Relaxed surfaces of Nd3Bi7 (Immm)

Miller indices refer to the conventional cell with roughly a = 4.3 Å, b = 15.4 Å, c = 19.3 Å. A slab's termination, or an adsorbate's site, needn't be the most stable one. Unless it was free, the lattice is the bulk crystal's, which may come from another functional.

A (001) slab (28 Bi and 12 Nd atoms), relaxed in r2SCAN+rVV10 with the first 20 atoms held:
40
Lattice="4.3126 0 0 0 15.4011 0 0 0 34.6597" pbc="T T F"
Bi 2.156 0 13.496
Bi 2.156 4.435 13.567
Bi 2.156 10.966 13.567
Nd 2.156 7.701 14.039
Nd 0 2.118 14.795
Nd 0 13.283 14.795
Bi 0 5.524 15.677
Bi 0 9.877 15.677
Bi 0 0 17.33
Bi 2.156 2.443 17.33
Bi 2.156 7.701 17.33
Bi 2.156 12.958 17.33
Bi 0 5.524 18.983
Bi 0 9.877 18.983
Nd 0 2.118 19.865
Nd 0 13.283 19.865
Nd 2.156 7.701 20.62
Bi 2.156 4.435 21.093
Bi 2.156 10.966 21.093
Bi 2.156 0 21.163
Bi 0 15.118 7.832
Bi 0 4.172 7.919
Bi 2.156 2.162 8.933
Bi 2.156 13.328 9.241
Nd 2.156 5.473 10.353
Nd 2.156 9.957 10.488
Nd 0 15.394 11.111
Bi 0 7.75 11.32
Bi 0 3.276 11.545
Bi 0 12.19 11.548
Bi 0 7.68 23.062
Bi 0 12.198 23.246
Bi 0 3.22 23.251
Nd 0 0.01 23.639
Nd 2.156 5.613 24.237
Nd 2.156 9.797 24.322
Bi 2.156 13.111 25.242
Bi 2.156 2.322 25.27
Bi 2.156 7.691 26.913
Bi 0 9.741 27.072

A (001) slab (28 Bi and 12 Nd atoms), relaxed in r2SCAN+rVV10 with the first 17 atoms held:
40
Lattice="4.3126 0 0 0 15.4011 0 0 0 33.0065" pbc="T T F"
Bi 2.156 0 13.496
Bi 2.156 4.435 13.567
Bi 2.156 10.966 13.567
Nd 2.156 7.701 14.039
Nd 0 2.118 14.795
Nd 0 13.283 14.795
Bi 0 5.524 15.677
Bi 0 9.877 15.677
Bi 0 0 17.33
Bi 2.156 2.443 17.33
Bi 2.156 7.701 17.33
Bi 2.156 12.958 17.33
Bi 0 5.524 18.983
Bi 0 9.877 18.983
Nd 0 2.118 19.865
Nd 0 13.283 19.865
Nd 2.156 7.701 20.62
Bi 0 5.335 7.733
Bi 2.156 7.701 7.669
Bi 0 10.066 7.733
Bi 0 0 7.804
Bi 2.156 2.002 9.219
Bi 2.156 13.399 9.219
Nd 2.156 5.627 10.359
Nd 2.156 9.774 10.359
Nd 0 0 11.135
Bi 0 3.264 11.465
Bi 0 12.137 11.465
Bi 0 7.701 11.626
Bi 2.156 4.439 21.045
Bi 2.156 10.962 21.045
Bi 2.156 0 21.233
Bi 0 3.171 23.188
Bi 0 12.23 23.188
Bi 0 7.701 23.338
Nd 0 0 23.686
Nd 2.156 5.461 24.108
Nd 2.156 9.94 24.108
Bi 2.156 2.313 25.267
Bi 2.156 13.088 25.267

A (132) slab (56 Bi and 24 Nd atoms), relaxed in r2SCAN+rVV10:
80
Lattice="12.4711 0 0 0.7245 16.3277 0 0 0 27.031" pbc="T T F"
Bi 5.903 5.327 7.817
Nd 5.13 8.615 8.104
Nd 0.893 7.523 8.212
Bi 2.453 10.313 8.328
Bi 10.504 8.918 8.741
Bi 11.036 12.126 8.677
Nd 1.847 13.525 8.654
Bi 11.583 15.219 8.719
Bi 2.601 0.242 8.831
Bi 11.021 5.44 8.834
Bi 10.597 1.933 8.874
Bi 5.258 13.8 8.905
Bi 0.983 3.276 9.03
Bi 7.041 11.111 8.991
Bi 7.097 1.035 9.166
Nd 8.48 14.2 9.415
Bi 3.443 6.021 9.509
Bi 7.725 7.203 9.464
Nd 4.455 2.897 9.829
Nd 8.249 3.979 9.967
Nd 12.809 10.368 10.837
Nd 4.289 11.396 10.966
Bi 5.149 8.129 11.281
Nd 0.279 0.149 11.373
Bi 0.76 6.998 11.396
Bi 10.081 12.142 11.649
Bi 3.594 0.41 11.737
Bi 1.72 13.232 11.73
Bi 6.213 14.037 11.811
Bi 10.29 8.59 11.856
Bi 10.418 15.23 11.866
Bi 10.066 2.09 11.964
Bi 1.773 3.11 11.981
Bi 7.424 10.415 12.045
Bi 10.557 5.195 12.212
Bi 6.153 3.964 12.387
Nd 6.911 0.764 12.473
Bi 2.564 9.074 12.832
Nd 7.68 6.783 12.884
Nd 3.509 5.78 12.998
Nd 3.743 14.385 14.033
Nd 12.043 13.383 14.147
Bi 4.688 11.092 14.199
Nd 12.087 3.073 14.558
Bi 1.099 16.201 14.644
Bi 9.165 14.971 14.819
Bi 4.754 0.728 15.05
Bi 12.299 9.75 14.986
Bi 8.933 1.748 15.067
Bi 9.304 4.935 15.165
Bi 1.039 6.128 15.22
Bi 9.433 11.575 15.175
Bi 2.933 3.428 15.294
Bi 5.532 6.933 15.301
Bi 9.642 8.023 15.382
Bi 6.491 13.168 15.635
Nd 6.248 3.689 15.658
Bi 2.103 12.036 15.75
Nd 2.962 8.77 16.065
Nd 6.913 9.797 16.194
Nd 11.474 16.187 17.064
Nd 2.072 0.941 17.202
Bi 3.808 14.144 17.522
Nd 11.243 5.966 17.616
Bi 11.998 12.963 17.567
Bi 11.901 2.803 17.865
Bi 5.544 0.562 18.001
Bi 12.682 9.054 18.04
Bi 1.993 6.365 18.126
Bi 8.401 1.904 18.157
Bi 3.926 3.596 18.2
Bi 8.702 14.725 18.197
Bi 8.14 4.946 18.312
Bi 9.218 11.247 18.29
Nd 5.404 6.64 18.377
Bi 8.687 8.039 18.354
Bi 4.799 9.852 18.703
Nd 6.359 12.642 18.819
Nd 2.122 11.551 18.927
Bi 1.349 14.839 19.214

A (010) slab (28 Bi and 12 Nd atoms), relaxed in r2SCAN+rVV10:
40
Lattice="4.3126 0 0 0 19.1397 0 0 0 29.7521" pbc="T T F"
Bi 0 3.99 7.747
Bi 0 15.15 7.747
Bi 2.156 1.996 8.411
Bi 2.156 17.144 8.411
Bi 2.156 9.57 8.516
Nd 0 7.135 9.095
Nd 0 12.005 9.095
Bi 0 0 11.027
Nd 0 3.306 10.959
Nd 0 15.834 10.959
Bi 2.156 5.783 11.057
Bi 2.156 13.356 11.057
Bi 0 9.57 11.219
Bi 2.156 1.685 13.099
Bi 2.156 17.455 13.099
Nd 0 7.009 13.239
Nd 0 12.13 13.239
Bi 2.156 9.57 13.545
Bi 0 3.776 14.222
Bi 0 15.364 14.222
Bi 2.156 5.794 15.53
Bi 2.156 13.346 15.53
Bi 0 0 16.207
Nd 2.156 2.56 16.513
Nd 2.156 16.579 16.513
Bi 0 7.885 16.653
Bi 0 11.255 16.653
Bi 2.156 0 18.533
Bi 0 3.786 18.695
Bi 2.156 9.57 18.725
Bi 0 15.353 18.695
Nd 2.156 6.264 18.793
Nd 2.156 12.876 18.793
Nd 2.156 2.435 20.658
Nd 2.156 16.705 20.658
Bi 0 0 21.236
Bi 0 7.574 21.342
Bi 0 11.566 21.342
Bi 2.156 5.58 22.005
Bi 2.156 13.559 22.005

A (013) slab (56 Bi and 24 Nd atoms), relaxed in r2SCAN+rVV10:
80
Lattice="4.3126 0 0 0 50.0106 0 0 0 27.3083" pbc="T T F"
Bi 0 49.429 8.023
Nd 0 31.212 8.149
Nd 2.156 6.061 8.239
Bi 2.156 33.45 8.306
Bi 0 8.298 8.36
Bi 0 27.784 8.381
Bi 2.156 2.532 8.557
Bi 0 37.498 8.7
Bi 2.156 12.393 8.761
Nd 2.156 40.048 9.547
Bi 0 45.231 9.555
Nd 0 14.9 9.693
Bi 2.156 20.047 9.797
Bi 2.156 48.264 9.764
Bi 2.156 29.395 9.928
Bi 0 4.256 10.017
Bi 0 23.433 10.213
Nd 2.156 9.464 10.436
Nd 0 34.606 10.377
Bi 2.156 43.16 10.463
Bi 0 18.029 10.628
Nd 2.156 26.265 10.712
Nd 0 1.173 10.876
Bi 2.156 37.212 10.943
Bi 0 12.038 11.007
Bi 0 31.449 11.42
Bi 2.156 6.338 11.528
Bi 0 40.694 11.735
Bi 2.156 15.508 11.896
Nd 2.156 45.836 12.217
Nd 0 20.737 12.358
Bi 2.156 23.464 12.352
Bi 0 48.428 12.594
Bi 2.156 33.347 12.813
Bi 0 8.173 12.895
Bi 0 27.252 12.935
Bi 2.156 2.162 13.109
Nd 2.156 29.725 13.408
Nd 0 4.599 13.519
Bi 2.156 10.789 13.655
Bi 0 35.77 13.653
Nd 2.156 41.96 13.789
Nd 0 16.834 13.9
Bi 0 44.397 14.199
Bi 2.156 19.306 14.373
Bi 2.156 38.385 14.414
Bi 0 13.212 14.495
Bi 2.156 48.142 14.715
Bi 0 23.095 14.956
Nd 2.156 25.822 14.95
Nd 0 0.723 15.091
Bi 0 31.051 15.412
Bi 2.156 5.864 15.573
Bi 0 40.221 15.78
Bi 2.156 15.11 15.889
Bi 2.156 34.521 16.301
Bi 0 9.347 16.365
Nd 2.156 45.386 16.433
Nd 0 20.294 16.596
Bi 2.156 28.53 16.681
Bi 0 3.398 16.846
Nd 2.156 11.953 16.931
Nd 0 37.095 16.873
Bi 2.156 23.126 17.095
Bi 2.156 42.303 17.292
Bi 0 17.164 17.38
Bi 0 26.512 17.511
Bi 0 48.306 17.544
Nd 2.156 31.659 17.615
Bi 2.156 1.328 17.753
Nd 0 6.511 17.761
Bi 0 34.166 18.548
Bi 2.156 9.061 18.608
Bi 0 44.026 18.751
Bi 2.156 18.774 18.927
Bi 2.156 38.261 18.948
Bi 0 13.109 19.002
Nd 0 40.498 19.07
Nd 2.156 15.347 19.159
Bi 2.156 47.14 19.286

A (001) slab (56 Bi and 24 Nd atoms), relaxed in r2SCAN+rVV10:
80
Lattice="4.3126 0 0 0 30.8021 0 0 0 34.6597" pbc="T T F"
Bi 0 25.136 7.501
Bi 0 15.16 7.79
Bi 2.156 23.088 7.782
Bi 0 19.684 7.941
Bi 2.156 17.613 8.927
Bi 2.156 13.386 9.208
Bi 2.156 2.362 9.385
Bi 2.156 28.504 9.405
Nd 2.156 21.031 10.346
Nd 2.156 25.177 10.316
Nd 2.156 5.526 10.533
Nd 2.156 10.077 10.494
Nd 0 0.021 10.99
Nd 0 15.461 11.072
Bi 0 7.811 11.244
Bi 0 27.616 11.383
Bi 0 3.218 11.454
Bi 0 12.275 11.542
Bi 0 18.734 11.454
Bi 0 23.121 11.602
Bi 2.156 0.059 13.438
Bi 2.156 15.456 13.484
Bi 2.156 19.812 13.498
Bi 2.156 4.504 13.595
Bi 2.156 11.061 13.591
Bi 2.156 26.33 13.581
Nd 2.156 7.783 14
Nd 2.156 23.103 14.043
Nd 0 2.172 14.803
Nd 0 13.344 14.804
Nd 0 17.552 14.82
Nd 0 28.734 14.768
Bi 0 5.615 15.617
Bi 0 25.389 15.578
Bi 0 9.879 15.661
Bi 0 20.944 15.68
Bi 0 0.034 17.33
Bi 2.156 2.516 17.33
Bi 2.156 7.654 17.33
Bi 2.156 12.962 17.33
Bi 0 15.419 17.33
Bi 2.156 17.883 17.33
Bi 2.156 22.897 17.33
Bi 2.156 28.418 17.33
Bi 0 5.615 19.043
Bi 0 9.879 18.999
Bi 0 20.944 18.98
Bi 0 25.389 19.082
Nd 0 17.552 19.839
Nd 0 2.172 19.857
Nd 0 13.344 19.856
Nd 0 28.734 19.892
Nd 2.156 23.103 20.617
Nd 2.156 7.783 20.66
Bi 2.156 4.504 21.064
Bi 2.156 11.061 21.069
Bi 2.156 26.33 21.078
Bi 2.156 0.059 21.222
Bi 2.156 15.456 21.176
Bi 2.156 19.812 21.162
Bi 0 12.275 23.118
Bi 0 23.121 23.057
Bi 0 3.218 23.206
Bi 0 18.734 23.206
Bi 0 27.616 23.276
Bi 0 7.811 23.416
Nd 0 15.461 23.587
Nd 0 0.021 23.67
Nd 2.156 5.526 24.127
Nd 2.156 10.077 24.166
Nd 2.156 21.031 24.314
Nd 2.156 25.177 24.344
Bi 2.156 2.362 25.275
Bi 2.156 28.504 25.255
Bi 2.156 13.386 25.451
Bi 2.156 17.613 25.733
Bi 0 19.684 26.719
Bi 0 15.16 26.87
Bi 2.156 23.088 26.878
Bi 0 25.136 27.159
